Relaxed structures from a DFT study of these cases:
- an O vacancy near the interface of amorphous Al2O3 on bixbyite In2O3(001)
- an O vacancy with added H near the interface of amorphous Al2O3 on bixbyite In2O3(001)

They can include metastable forms and reference structures, such as a clean host or a free molecule. Learned potentials proposed many of the starting structures, and made any amorphous part.

A periodic cell (Al44HIn48O138, charge -1), relaxed in r2SCAN:
231
Lattice="10.1571 0 0 0 10.1571 0 0 0 26.5713" pbc="T T T"
O 6.546 3.983 0.137
O 1.952 4.523 0.191
O 3.86 9.404 0.304
In 2.642 7.704 0.897
In 0.083 4.925 1.006
In 7.877 2.647 1.132
In 7.578 7.705 1.126
In 0.201 9.783 1.054
In 5.255 0.521 1.232
In 2.7 2.781 1.156
In 5.283 5.374 1.165
O 9.305 1.196 2.101
O 1.167 6.395 2.121
O 6.289 9.058 2.123
O 4.183 3.99 2.217
O 3.975 6.75 2.29
O 1.708 9.116 2.401
O 3.638 1.308 2.518
O 8.752 4.111 2.47
O 6.744 6.282 2.492
O 9.052 8.615 2.457
O 6.483 1.694 2.622
O 1.371 3.59 2.634
In 7.812 0.086 3.316
In 2.634 5.208 3.285
In 0.471 7.727 3.634
In 5.492 7.713 3.637
In 4.898 2.649 3.742
In 9.975 2.654 3.662
In 2.646 0.129 3.965
In 7.776 5.2 4.028
O 3.993 8.696 4.74
O 1.34 1.687 4.826
O 6.428 3.654 4.815
O 9.092 6.787 4.793
O 6.775 9.16 4.843
O 8.732 1.248 4.862
O 3.642 4.119 4.895
O 1.723 6.331 4.868
O 9.199 4.014 5.248
O 6.309 6.416 5.221
O 1.238 9.091 5.2
O 4.082 1.31 5.264
In 0.145 0.483 6.217
In 2.677 2.691 6.219
In 7.769 2.681 6.219
In 5.21 4.882 6.227
In 0.146 5.571 6.215
In 2.664 7.762 6.205
In 7.744 7.761 6.2
In 5.221 9.947 6.193
O 6.328 1.349 7.173
O 1.263 4.041 7.206
O 4.096 6.43 7.194
O 9.174 9.109 7.174
O 3.633 9.197 7.538
O 1.71 1.274 7.582
O 9.111 1.722 7.64
O 6.797 4.12 7.553
O 8.727 6.355 7.551
O 1.33 6.812 7.643
O 6.405 8.74 7.617
O 4.019 3.654 7.667
In 7.747 0.159 8.405
In 2.681 5.242 8.436
In 0.493 2.699 8.768
In 5.574 2.706 8.775
In 4.858 7.795 8.756
In 9.949 7.787 8.765
In 2.68 0.171 9.109
In 7.762 5.255 9.095
O 6.42 6.843 9.845
O 6.796 1.293 9.935
O 4.013 1.747 9.931
O 9.118 3.677 9.87
O 1.33 8.765 9.894
O 8.729 9.22 9.944
O 1.71 4.134 9.986
O 3.63 6.394 9.966
O 6.365 4.079 10.306
O 9.194 6.442 10.331
O 4.092 9.167 10.32
O 1.254 1.369 10.362
In 5.197 0.555 11.336
In 7.795 2.729 11.285
In 0.144 4.898 11.316
In 5.255 5.63 11.292
In 2.679 7.842 11.315
In 7.745 7.808 11.306
In 0.128 10 11.334
In 2.676 2.699 11.356
O 4.127 4.069 12.173
O 6.301 9.164 12.229
O 1.232 6.46 12.343
O 9.189 1.394 12.377
O 6.42 1.851 12.621
O 6.806 6.383 12.617
O 8.766 4.14 12.656
O 4.035 6.908 12.688
O 9.123 8.772 12.677
O 1.698 9.214 12.691
O 3.625 1.347 12.848
O 1.364 3.673 12.772
In 7.69 0.168 13.445
In 2.721 5.313 13.4
In 4.927 2.799 13.853
In 0.454 7.753 13.889
In 5.508 7.793 13.937
In 9.995 2.76 13.962
In 7.903 5.349 14.17
In 2.556 0.129 14.309
O 3.903 4.387 14.82
O 8.927 7.015 14.9
O 6.969 9.003 14.874
O 4.177 9.123 14.997
O 1.06 1.457 15.12
O 6.724 3.647 15.06
O 8.688 1.19 15.194
O 5.831 1.319 15.167
O 2.078 6.371 15.237
O 6.163 6.244 15.29
O 9.359 4.201 15.39
O 1.172 8.964 15.509
Al 7.275 2.083 15.777
Al 7.961 8.096 15.945
Al 4.786 0.245 16.06
Al 0.012 0.22 16.152
O 3.369 1.287 16.23
Al 6.029 4.799 16.246
Al 3.088 5.016 16.287
O 1.646 3.939 16.412
Al 1.73 7.41 16.748
Al 1.93 2.146 16.811
Al 0.097 4.819 16.779
O 9.132 9.076 16.852
O 4.655 4.158 17.144
O 0.184 6.547 17.256
O 7.478 4.937 17.376
O 7.024 7.709 17.397
O 7.332 2.162 17.534
O 5.638 10.045 17.521
O 0.673 1.091 17.596
O 3.062 6.298 17.553
O 1.401 8.582 18.143
Al 9.788 8.17 18.343
Al 8.033 3.545 18.436
O 9.813 3.967 18.391
Al 7.426 6.355 18.41
O 2.457 2.909 18.488
Al 5.796 8.497 18.516
Al 4.171 3.303 18.594
Al 6.534 0.934 18.696
O 4.127 8.254 19
Al 3.798 6.459 19.28
O 5.912 6.543 19.251
Al 0.808 0.534 19.372
O 5.095 1.967 19.388
O 8.754 6.961 19.435
O 2.719 0.456 19.535
Al 1.107 3.521 19.497
O 9.464 9.598 19.453
Al 2.51 8.809 19.582
O 6.683 9.519 19.642
O 6.938 4.017 19.712
O 4.194 4.636 19.719
O 7.714 1.534 20.001
O 2.264 7.098 20.101
O 0.333 2.091 20.23
Al 5.893 5.33 20.633
H 1.223 9.319 20.642
Al 8.146 9.899 20.637
Al 3.978 1.055 20.695
O 1.798 4.636 20.694
Al 6.489 2.611 20.882
Al 8.501 6.836 21.24
O 4.426 6.326 21.278
Al 1.552 6.263 21.445
Al 3.626 4.234 21.507
Al 9.305 2.271 21.603
O 3.124 2.427 21.553
O 5.568 1.213 21.705
O 7.254 5.741 21.727
O 3.703 9.447 21.719
O 5.446 3.932 21.778
O 7.826 8.409 21.783
O 9.992 6.157 21.947
O 9.1 0.541 22.023
O 7.786 3 22.07
Al 3.993 7.709 22.235
O 0.199 3.377 22.585
O 2.348 7.265 22.747
Al 1.894 2.803 22.91
O 1.45 0.949 22.951
Al 6.906 4.23 23.067
O 2.815 4.461 23.102
Al 2.902 10.144 23.126
Al 6.91 8.3 23.34
Al 10.131 0.031 23.357
Al 5.705 1.177 23.449
Al 9.931 4.965 23.358
O 5.193 7.763 23.555
O 0.092 8.528 23.921
O 6.868 10.016 23.985
O 4.08 0.889 24.081
O 8.407 4.683 24.132
O 6.152 2.713 24.153
O 6.087 5.374 24.16
O 7.93 7.372 24.416
O 0.859 5.83 24.496
Al 1.734 7.626 24.452
O 2.505 9.273 24.566
O 1.693 2.998 24.694
O 9.467 0.991 24.77
Al 4.841 6.374 24.9
Al 2.412 4.771 25.019
Al 7.478 5.787 25.235
O 3.128 6.765 25.348
Al 7.901 0.32 25.373
Al 9.437 7.754 25.373
Al 0.448 2.154 25.581
Al 5.323 3.216 25.617
O 4.208 4.596 25.585
Al 3.211 0.395 25.696
O 6.046 6.736 26.281
O 0.87 8.036 26.293
O 8.594 9.115 26.306
O 4.224 1.941 26.41
O 1.575 1.065 26.534
O 6.925 1.145 26.52
O 8.792 6.312 26.51
O 9.585 3.152 26.558

A periodic cell (Al44HIn48O138, charge -1), relaxed in r2SCAN:
231
Lattice="10.1571 0 0 0 10.1571 0 0 0 26.5713" pbc="T T T"
O 9.588 3.205 0.027
O 6.477 4.005 0.115
O 1.974 4.645 0.359
O 3.83 9.43 0.364
In 2.616 7.741 0.949
In 7.841 2.671 1.11
In 0.039 4.952 1.092
In 7.564 7.726 1.135
In 0.18 9.821 1.052
In 2.668 2.797 1.199
In 5.284 5.407 1.204
In 5.228 0.558 1.263
O 9.276 1.22 2.092
O 6.265 9.077 2.134
O 4.169 4.023 2.236
O 1.126 6.44 2.172
O 3.958 6.774 2.317
O 1.675 9.165 2.426
O 8.7 4.112 2.491
O 6.737 6.307 2.509
O 9.028 8.645 2.476
O 3.615 1.335 2.551
O 6.467 1.724 2.637
O 1.337 3.607 2.677
In 7.787 0.103 3.317
In 2.612 5.233 3.298
In 9.941 2.654 3.675
In 5.479 7.736 3.652
In 0.438 7.768 3.664
In 4.88 2.671 3.758
In 2.629 0.145 3.988
In 7.753 5.212 4.051
O 1.316 1.694 4.837
O 6.41 3.665 4.831
O 9.072 6.794 4.804
O 3.975 8.71 4.751
O 8.711 1.252 4.868
O 3.622 4.133 4.906
O 1.705 6.345 4.886
O 6.759 9.173 4.853
O 6.287 6.427 5.231
O 1.226 9.101 5.224
O 4.069 1.323 5.28
O 9.18 4.02 5.259
In 0.129 0.489 6.226
In 2.66 2.697 6.223
In 7.754 2.684 6.227
In 5.194 4.886 6.236
In 0.134 5.573 6.219
In 2.652 7.764 6.215
In 7.728 7.767 6.207
In 5.206 9.954 6.201
O 6.318 1.35 7.176
O 1.247 4.039 7.207
O 4.083 6.431 7.197
O 9.161 9.108 7.173
O 3.626 9.194 7.541
O 1.702 1.271 7.584
O 9.099 1.72 7.643
O 6.782 4.12 7.556
O 8.714 6.355 7.55
O 1.321 6.805 7.65
O 6.393 8.741 7.623
O 4.006 3.653 7.671
In 7.739 0.154 8.403
In 2.669 5.236 8.435
In 0.49 2.691 8.767
In 5.561 2.699 8.773
In 4.854 7.784 8.754
In 9.939 7.781 8.76
In 2.673 0.16 9.106
In 7.759 5.244 9.091
O 6.415 6.826 9.837
O 6.787 1.28 9.93
O 4.01 1.73 9.923
O 9.113 3.667 9.858
O 1.328 8.75 9.883
O 8.721 9.21 9.935
O 1.71 4.118 9.982
O 3.631 6.374 9.961
O 6.36 4.062 10.3
O 9.193 6.43 10.325
O 4.088 9.149 10.312
O 1.252 1.357 10.359
In 5.195 0.531 11.325
In 2.682 2.68 11.35
In 7.789 2.712 11.269
In 0.144 4.882 11.304
In 5.251 5.607 11.286
In 2.685 7.814 11.302
In 7.739 7.788 11.289
In 0.13 9.982 11.314
O 4.137 4.036 12.175
O 6.294 9.134 12.217
O 1.249 6.426 12.326
O 9.183 1.37 12.352
O 6.426 1.82 12.612
O 8.756 4.121 12.628
O 6.813 6.36 12.604
O 4.04 6.874 12.677
O 9.122 8.751 12.651
O 1.704 9.188 12.661
O 3.635 1.311 12.834
O 1.371 3.657 12.756
In 7.684 0.132 13.417
In 2.742 5.276 13.406
In 0.449 7.722 13.832
In 4.938 2.75 13.851
In 9.993 2.733 13.907
In 5.527 7.737 13.937
In 7.878 5.314 14.162
In 2.585 0.07 14.284
O 3.917 4.326 14.831
O 8.952 6.973 14.882
O 7.011 8.949 14.855
O 4.192 9.041 14.989
O 1.075 1.437 15.054
O 6.722 3.576 15.059
O 8.703 1.126 15.161
O 5.842 1.245 15.153
O 2.12 6.34 15.209
O 9.348 4.171 15.321
O 6.123 6.151 15.257
O 1.142 8.941 15.443
Al 7.287 2.014 15.758
Al 8.034 8.082 15.933
Al 0.004 0.187 16.078
Al 4.817 0.157 16.055
O 3.36 1.167 16.183
Al 5.998 4.723 16.243
O 1.635 3.925 16.32
Al 3.122 4.949 16.318
Al 1.94 2.122 16.675
Al 0.091 4.802 16.685
Al 1.759 7.343 16.681
O 9.165 9.069 16.905
O 4.64 4.065 17.171
O 0.199 6.518 17.21
O 7.472 4.878 17.335
O 7.106 7.617 17.335
O 0.647 1.094 17.501
O 7.411 2.074 17.508
O 5.711 9.943 17.492
O 3.047 6.254 17.569
O 1.47 8.538 18.036
O 2.43 2.812 18.332
O 9.79 3.94 18.264
Al 9.873 8.102 18.34
Al 8.026 3.503 18.382
Al 7.523 6.293 18.38
Al 5.912 8.389 18.499
Al 6.622 0.843 18.664
Al 4.152 3.227 18.687
O 4.189 8.238 18.909
Al 0.754 0.682 19.237
O 6.055 6.577 19.246
O 5.202 1.824 19.297
Al 1.079 3.528 19.305
Al 3.777 6.465 19.334
O 8.844 6.924 19.42
Al 2.588 8.737 19.384
O 6.894 9.424 19.553
O 9.763 9.497 19.61
O 6.97 3.972 19.689
O 4.273 4.729 19.669
O 2.445 0.3 19.772
O 7.806 1.47 20.013
O 0.314 2.153 20.16
H 3.471 2.69 20.219
O 2.23 7.193 20.185
O 1.822 4.621 20.401
Al 5.874 5.383 20.636
Al 8.265 9.837 20.659
Al 3.951 1.072 20.793
Al 6.51 2.579 20.835
O 4.511 6.575 21.164
Al 8.584 6.771 21.238
Al 3.583 3.938 21.322
Al 9.271 2.274 21.555
Al 1.734 6.071 21.559
O 5.601 1.219 21.699
O 5.394 3.925 21.724
O 7.294 5.697 21.716
O 7.911 8.363 21.788
O 3.69 9.575 21.804
O 9.166 0.541 22.03
O 10.085 6.117 21.959
O 7.751 2.968 22.068
O 3.143 2.076 22.16
Al 3.993 7.838 22.25
O 0.123 3.406 22.55
O 2.584 4.602 22.687
O 2.402 7.289 22.792
Al 1.769 2.898 23.004
Al 6.909 4.221 23.064
Al 2.932 0.336 23.152
O 1.31 1.078 23.275
Al 6.952 8.273 23.336
Al 9.934 4.995 23.39
Al 10.057 0.082 23.48
Al 5.773 1.185 23.455
O 5.221 7.778 23.564
O 0.086 8.57 23.965
O 6.934 10.005 23.964
O 6.091 5.384 24.148
O 4.238 0.865 24.244
O 6.164 2.745 24.151
O 8.41 4.672 24.154
O 7.955 7.345 24.43
Al 1.767 7.765 24.427
O 2.538 9.382 24.515
O 0.809 5.937 24.57
O 1.601 3.278 24.737
O 9.382 1.042 24.873
Al 4.826 6.392 24.865
Al 2.318 4.973 25.23
Al 7.465 5.776 25.249
Al 7.859 0.292 25.425
O 4.112 4.614 25.415
O 3.103 6.821 25.395
Al 9.469 7.712 25.392
Al 0.429 2.221 25.572
Al 5.249 3.251 25.571
Al 3.234 0.399 25.725
O 6.016 6.729 26.282
O 0.876 8.119 26.332
O 8.576 9.085 26.321
O 1.579 1.152 26.513
O 4.194 2.013 26.466
O 8.777 6.308 26.55
O 6.883 1.134 26.55

A periodic cell (Al44HIn48O138, charge -1), relaxed in r2SCAN:
231
Lattice="10.1571 0 0 0 10.1571 0 0 0 26.5713" pbc="T T T"
O 8.777 6.315 0.007
O 6.562 4.072 0.064
O 3.874 9.483 0.286
O 2.024 4.657 0.399
In 2.663 7.798 0.939
In 0.2 9.843 1.025
In 7.915 2.682 1.053
In 0.072 4.953 1.07
In 7.57 7.757 1.139
In 5.284 0.584 1.188
In 2.696 2.781 1.167
In 5.296 5.422 1.198
O 9.313 1.235 2.081
O 6.269 9.101 2.126
O 4.202 4.02 2.208
O 1.139 6.438 2.18
O 3.973 6.792 2.314
O 1.701 9.187 2.409
O 3.658 1.335 2.513
O 8.733 4.117 2.462
O 6.75 6.322 2.505
O 9.042 8.669 2.475
O 6.503 1.748 2.583
O 1.376 3.587 2.673
In 7.8 0.126 3.298
In 2.622 5.234 3.272
In 0.453 7.777 3.645
In 5.492 7.75 3.645
In 4.91 2.671 3.726
In 9.965 2.66 3.661
In 2.654 0.161 3.965
In 7.773 5.217 4.028
O 3.988 8.721 4.749
O 1.334 1.695 4.832
O 6.429 3.67 4.815
O 9.085 6.802 4.797
O 6.774 9.187 4.844
O 8.725 1.262 4.858
O 3.642 4.136 4.885
O 1.722 6.345 4.882
O 9.193 4.027 5.244
O 6.301 6.433 5.223
O 1.239 9.107 5.208
O 4.09 1.333 5.259
In 0.141 0.491 6.213
In 2.674 2.706 6.204
In 7.765 2.692 6.214
In 5.203 4.892 6.218
In 0.147 5.582 6.204
In 2.66 7.769 6.201
In 7.738 7.773 6.194
In 5.216 9.961 6.19
O 6.325 1.356 7.174
O 1.255 4.045 7.199
O 4.091 6.434 7.194
O 9.17 9.115 7.171
O 6.787 4.121 7.549
O 8.721 6.358 7.547
O 3.631 9.2 7.538
O 1.71 1.28 7.578
O 9.105 1.725 7.635
O 1.327 6.814 7.647
O 6.399 8.745 7.617
O 4.012 3.657 7.663
In 7.742 0.161 8.395
In 2.673 5.241 8.426
In 4.854 7.79 8.744
In 0.493 2.699 8.755
In 5.563 2.702 8.766
In 9.94 7.782 8.754
In 2.671 0.164 9.099
In 7.76 5.245 9.083
O 6.41 6.827 9.835
O 6.785 1.28 9.937
O 4.009 1.733 9.925
O 9.11 3.662 9.862
O 1.321 8.756 9.887
O 8.715 9.213 9.933
O 1.708 4.126 9.98
O 3.625 6.382 9.961
O 6.361 4.064 10.299
O 9.186 6.433 10.328
O 4.084 9.152 10.314
O 1.245 1.362 10.354
In 5.188 0.533 11.328
In 2.674 2.681 11.345
In 7.78 2.711 11.275
In 0.133 4.878 11.3
In 5.244 5.609 11.279
In 2.677 7.821 11.301
In 7.724 7.793 11.281
In 0.116 9.993 11.307
O 4.133 4.037 12.165
O 6.281 9.136 12.234
O 1.229 6.43 12.341
O 9.174 1.37 12.375
O 6.417 1.818 12.631
O 8.746 4.119 12.636
O 6.798 6.367 12.607
O 9.097 8.765 12.644
O 1.349 3.648 12.748
O 4.027 6.877 12.684
O 1.684 9.192 12.666
O 3.618 1.305 12.843
In 7.671 0.132 13.437
In 2.726 5.273 13.384
In 0.409 7.744 13.816
In 4.92 2.74 13.862
In 9.988 2.728 13.925
In 5.516 7.743 13.941
In 7.871 5.313 14.154
In 2.563 0.068 14.295
O 3.802 4.239 14.808
O 8.922 6.986 14.872
O 6.989 8.954 14.888
O 4.165 9.043 14.999
O 1.065 1.421 15.092
O 6.716 3.574 15.082
O 8.682 1.131 15.2
O 5.804 1.234 15.191
O 2.146 6.304 15.247
O 9.344 4.171 15.333
O 6.102 6.138 15.26
O 1.112 8.919 15.451
Al 7.25 2.003 15.783
Al 8.018 8.079 15.959
Al 4.785 0.134 16.094
Al 10.147 0.186 16.111
O 3.348 1.165 16.265
Al 6.055 4.739 16.28
Al 3.065 4.931 16.287
O 1.604 3.876 16.409
Al 1.923 2.099 16.745
Al 0.053 4.767 16.734
Al 1.689 7.298 16.695
O 9.149 9.071 16.931
O 4.642 4.091 17.117
O 0.123 6.5 17.201
O 7.497 4.863 17.396
O 7.094 7.592 17.362
O 7.293 2.069 17.54
O 0.637 1.089 17.552
O 2.88 6.125 17.639
O 5.609 9.886 17.568
O 1.476 8.501 18.044
O 9.779 3.92 18.325
Al 8.016 3.442 18.441
Al 7.623 6.308 18.411
Al 9.875 8.157 18.384
O 2.454 2.794 18.466
Al 4.178 3.202 18.563
Al 5.881 8.296 18.58
Al 6.512 0.814 18.715
O 4.158 8.021 18.953
Al 0.768 0.721 19.308
O 5.005 1.803 19.35
Al 1.107 3.592 19.381
Al 3.431 6.26 19.397
O 6.22 6.589 19.378
Al 2.617 8.734 19.384
O 8.923 6.959 19.463
O 6.833 9.409 19.607
O 9.741 9.556 19.61
O 6.949 3.937 19.724
O 4.293 4.569 19.658
O 2.475 0.292 19.757
O 7.716 1.468 19.984
O 0.327 2.208 20.218
O 1.88 4.864 20.29
O 2.147 7.311 20.296
Al 5.968 5.345 20.613
Al 8.25 9.878 20.676
Al 3.984 1.018 20.788
Al 6.56 2.584 20.923
O 4.357 6.314 21.184
Al 8.604 6.814 21.277
Al 3.724 4.215 21.407
O 3.125 2.469 21.538
Al 1.697 6.163 21.641
O 5.598 1.244 21.71
Al 9.381 2.314 21.686
O 7.335 5.711 21.748
O 3.803 9.512 21.74
O 5.489 3.958 21.78
O 7.925 8.396 21.815
O 9.196 0.578 22.024
O 10.085 6.157 22.034
O 7.832 2.99 22.094
Al 4.018 7.747 22.2
H 1.341 9.446 22.226
O 0.218 3.496 22.567
O 2.6 4.707 22.702
Al 1.91 2.986 22.939
O 2.456 7.298 22.873
Al 6.957 4.243 23.082
Al 2.717 10.139 23.07
O 1.47 1.277 23.297
Al 0.148 10.139 23.303
Al 6.965 8.281 23.359
Al 5.683 1.151 23.465
Al 9.961 5.022 23.459
O 5.24 7.725 23.504
O 4.044 0.875 24.024
O 0.054 8.512 24.029
O 6.876 10.004 23.978
O 6.145 2.711 24.128
O 8.432 4.67 24.192
O 6.101 5.358 24.179
O 7.922 7.331 24.47
Al 1.723 7.714 24.499
O 0.843 5.942 24.625
O 2.448 9.342 24.609
O 1.697 3.351 24.714
O 9.5 0.999 24.758
Al 4.842 6.4 24.878
Al 7.949 0.331 25.335
Al 2.356 4.989 25.278
Al 7.46 5.744 25.309
O 3.124 6.832 25.443
Al 9.431 7.734 25.434
Al 0.509 2.218 25.451
Al 5.307 3.3 25.55
O 4.148 4.646 25.45
Al 3.228 0.456 25.644
O 6.011 6.757 26.293
O 8.575 9.124 26.323
O 4.255 2.022 26.38
O 0.859 8.097 26.392
O 1.632 1.188 26.477
O 6.969 1.173 26.485
O 9.668 3.192 26.529

A periodic cell (Al44HIn48O138, net moment 1 μB), relaxed in r2SCAN:
231
Lattice="10.1571 0 0 0 10.1571 0 0 0 26.5713" pbc="T T T"
O 6.52 4.087 0.08
O 1.967 4.524 0.266
O 3.895 9.496 0.325
In 2.688 7.8 0.963
In 7.886 2.725 1.116
In 0.1 4.979 1.112
In 0.225 9.864 1.073
In 5.301 0.593 1.249
In 7.628 7.779 1.154
In 2.722 2.808 1.253
In 5.375 5.464 1.273
O 9.322 1.274 2.073
O 1.22 6.471 2.128
O 6.325 9.12 2.121
O 4.224 4.052 2.216
O 4.024 6.817 2.325
O 1.737 9.198 2.395
O 3.676 1.356 2.535
O 8.743 4.159 2.476
O 6.817 6.366 2.521
O 9.095 8.69 2.457
O 6.517 1.771 2.604
O 1.375 3.67 2.674
In 7.836 0.148 3.326
In 2.677 5.273 3.324
In 9.988 2.697 3.689
In 0.491 7.783 3.656
In 5.531 7.786 3.676
In 4.933 2.697 3.768
In 2.677 0.175 3.995
In 7.802 5.245 4.069
O 1.361 1.722 4.822
O 6.457 3.697 4.824
O 9.115 6.831 4.795
O 4.008 8.745 4.751
O 6.8 9.213 4.847
O 8.755 1.29 4.861
O 3.669 4.157 4.898
O 1.737 6.376 4.876
O 6.326 6.458 5.231
O 1.258 9.129 5.199
O 4.11 1.355 5.27
O 9.219 4.048 5.255
In 0.163 0.509 6.222
In 2.694 2.722 6.224
In 7.786 2.712 6.232
In 5.229 4.919 6.242
In 0.168 5.601 6.223
In 2.679 7.795 6.217
In 7.764 7.797 6.209
In 5.236 9.985 6.209
O 6.344 1.378 7.183
O 1.274 4.062 7.205
O 4.106 6.456 7.197
O 9.194 9.133 7.178
O 8.739 6.372 7.549
O 3.65 9.223 7.541
O 1.725 1.295 7.577
O 9.121 1.74 7.64
O 6.803 4.139 7.557
O 1.349 6.832 7.649
O 6.42 8.764 7.623
O 4.029 3.678 7.672
In 7.761 0.179 8.398
In 2.689 5.255 8.431
In 4.871 7.806 8.744
In 0.505 2.715 8.756
In 5.574 2.715 8.77
In 9.955 7.795 8.755
In 2.681 0.176 9.098
In 7.777 5.257 9.084
O 6.42 6.833 9.835
O 6.797 1.286 9.949
O 4.021 1.742 9.932
O 9.122 3.673 9.869
O 1.33 8.769 9.892
O 8.721 9.226 9.941
O 1.722 4.139 9.991
O 3.641 6.386 9.969
O 6.375 4.071 10.308
O 9.196 6.449 10.335
O 4.091 9.157 10.318
O 1.252 1.375 10.359
In 5.203 0.534 11.309
In 2.683 2.688 11.334
In 7.789 2.719 11.268
In 0.145 4.89 11.288
In 5.255 5.614 11.267
In 2.682 7.823 11.285
In 7.723 7.801 11.264
In 0.117 10.005 11.289
O 4.152 4.035 12.173
O 6.273 9.134 12.245
O 1.236 6.429 12.344
O 9.183 1.374 12.388
O 6.436 1.814 12.645
O 8.759 4.127 12.641
O 6.801 6.379 12.614
O 9.082 8.776 12.649
O 4.027 6.886 12.687
O 1.669 9.187 12.665
O 1.377 3.653 12.767
O 3.628 1.306 12.855
In 7.673 0.132 13.417
In 2.752 5.271 13.361
In 4.934 2.746 13.833
In 0.381 7.739 13.772
In 9.994 2.733 13.888
In 5.511 7.76 13.918
In 7.87 5.323 14.14
In 2.571 0.058 14.251
O 3.873 4.282 14.821
O 8.918 6.991 14.906
O 6.963 8.989 14.901
O 4.135 9.032 15.037
O 1.073 1.408 15.081
O 6.729 3.577 15.09
O 8.684 1.107 15.227
O 5.785 1.256 15.223
O 2.147 6.273 15.228
O 9.353 4.164 15.328
O 6.107 6.173 15.267
O 1.103 8.889 15.448
Al 7.252 1.999 15.778
Al 7.979 8.087 15.947
Al 4.77 0.141 16.098
Al 10.13 0.168 16.078
Al 5.992 4.741 16.228
O 3.347 1.171 16.327
Al 3.076 4.947 16.27
O 1.628 3.879 16.437
Al 1.741 7.349 16.598
Al 1.904 2.092 16.676
Al 0.08 4.788 16.68
O 9.143 9.054 16.967
O 4.618 4.082 17.142
O 0.175 6.514 17.181
O 7.436 4.901 17.378
O 7.062 7.62 17.369
O 0.615 1.086 17.517
O 7.31 2.065 17.555
O 2.882 6.155 17.614
O 5.574 9.897 17.596
O 1.494 8.519 18
Al 9.93 8.003 18.24
O 9.747 3.976 18.283
Al 7.986 3.506 18.37
Al 7.584 6.33 18.396
O 2.395 2.736 18.512
Al 4.135 3.179 18.564
Al 5.86 8.301 18.575
Al 6.512 0.826 18.699
O 4.162 7.983 18.981
Al 0.933 0.881 19.225
Al 1.063 3.671 19.323
Al 2.646 8.733 19.312
O 5.022 1.817 19.389
Al 3.307 6.203 19.393
O 6.234 6.614 19.424
O 8.927 6.987 19.43
O 6.826 9.417 19.601
O 6.947 3.918 19.711
O 4.261 4.548 19.668
O 9.885 9.553 19.725
O 2.52 0.278 19.761
O 7.725 1.438 20.044
O 0.31 2.253 20.162
O 1.836 4.995 20.153
O 2.074 7.412 20.309
H 0.21 9.122 20.453
Al 5.955 5.327 20.592
Al 3.994 1.02 20.801
Al 8.1 9.905 20.764
Al 6.519 2.589 20.913
O 4.277 6.276 21.201
Al 8.563 6.793 21.25
Al 3.745 4.246 21.44
O 3.144 2.485 21.52
Al 9.297 2.296 21.575
Al 1.669 6.199 21.635
O 5.602 1.223 21.739
O 7.321 5.686 21.726
O 5.483 3.955 21.785
O 7.895 8.39 21.804
O 3.77 9.524 21.776
O 9.188 0.552 22.02
O 10.056 6.148 21.992
O 7.788 2.967 22.097
Al 4.003 7.738 22.196
O 0.17 3.422 22.493
O 2.485 4.7 22.608
Al 1.848 2.887 22.809
O 1.502 0.994 22.909
O 2.408 7.385 22.856
Al 6.965 4.248 23.1
Al 2.949 0.023 23.2
Al 0.026 0.111 23.431
Al 9.969 4.981 23.408
Al 6.953 8.297 23.378
Al 5.759 1.202 23.497
O 5.232 7.76 23.481
O 0.114 8.596 23.935
O 6.934 10.038 23.979
O 4.127 0.949 24.109
O 6.185 2.758 24.152
O 8.448 4.681 24.169
O 6.143 5.419 24.151
O 7.972 7.37 24.435
O 0.882 5.893 24.54
O 1.68 3.187 24.578
Al 1.77 7.733 24.551
O 2.498 9.39 24.65
O 9.514 1.102 24.779
Al 4.846 6.366 24.893
Al 2.344 4.909 25.177
O 4.119 4.598 25.256
Al 7.492 5.787 25.295
Al 7.952 0.385 25.386
O 3.149 6.824 25.433
Al 9.46 7.788 25.399
Al 0.497 2.301 25.583
Al 5.289 3.298 25.573
Al 3.245 0.51 25.753
O 6.029 6.753 26.277
O 0.899 8.087 26.297
O 8.631 9.174 26.295
O 4.242 2.04 26.42
O 1.618 1.207 26.512
O 6.949 1.22 26.493
O 9.601 3.27 26.546
O 8.808 6.361 26.544
